Crystal record: AgZnAlTe3 (Cm)

This crystal was modelled from AgCdAlTe3 (Cm; itself a constructed crystal) by replacing Cd by Zn.

Our DFT code relaxed the cell in HSE06, with our DFT code's soft PAW datasets, plane waves to 420 eV, Gaussian smearing of 0.02 eV, and energies, forces and stresses corrected to twice the k-points along each axis by r2SCAN's change. A copy was also relaxed with r2SCAN (our DFT code) and PBEsol+U (VASP; U = 3.9 eV on Mn d, U = 5 eV on Zn d).

Computing times, on virtual CPUs of a shared AMD EPYC server
Method | k-points | One run
HSE06 (our DFT code) | 4×3×4 | 1.7 min on 1 CPU
r2SCAN (our DFT code) | 6×5×6 | 1.8 min on 1 CPU
PBEsol+U (VASP) | 6×5×6 | not given
r2SCAN+rVV10 (our DFT code) | 6×5×6 | 83 s on 1 CPU
TM (VASP) | 6×5×6 | not given
r2SCAN0 (VASP) | 3×3×3 | not given
One run is the wall time to compute the 6-atom cell from scratch, at fixed geometry with those k-points, plus any analysis of its bands, orbitals and charges, which differs between methods. Semilocal runs correct the energies, forces and stresses of HSE06 (our DFT code) for a coarse k-mesh, and a single run's time leaves them out.

Spin-orbit coupling is left out of the properties listed below, though the crystal holds Te. The HSE06 k-mesh is coarse, which can put its gap about 0.05 eV off.

The crystal is monoclinic (Cm). Its primitive cell in JSON:
{"lattice_angstrom": [[0.0, 4.3577, 0.0], [-2.7138, 0.0, 5.718], [7.3031, -2.1788, -0.0339]], "species": ["Al", "Ag", "Zn", "Te", "Te", "Te"], "fractional": [[0.3382, 0.3567, 0.6765], [0.0031, 0.0103, 0.0063], [0.6697, 0.6728, 0.3394], [0.8305, 0.1005, 0.6611], [0.504, 0.7382, 0.008], [0.1774, 0.4397, 0.3548]]}

Method | Band gap (eV) | Formation energy (eV/atom) | Volume per atom (Å³) | Harmonic-mean electron mass (m_e)
HSE06 | 1.50 | −0.521 | 30.26 | n/a
r2SCAN | 1.12 | −0.464 | 30.05 | 0.137
PBEsol+U | 0.70 | n/a | 29.18 | 0.101

In HSE06 the gap is nearly direct. r2SCAN0 typically makes a semiconductor's gap 0.7 eV too wide. The hybrid r2SCAN0 in the program VASP disagrees on the band gap, giving 2.43 eV. The machine-learned potential PET-OMat-S+D3(BJ) disagrees on the formation energy, giving −0.292 eV/atom.

At 0 K, HSE06 finds no imaginary vibration at the zone centre.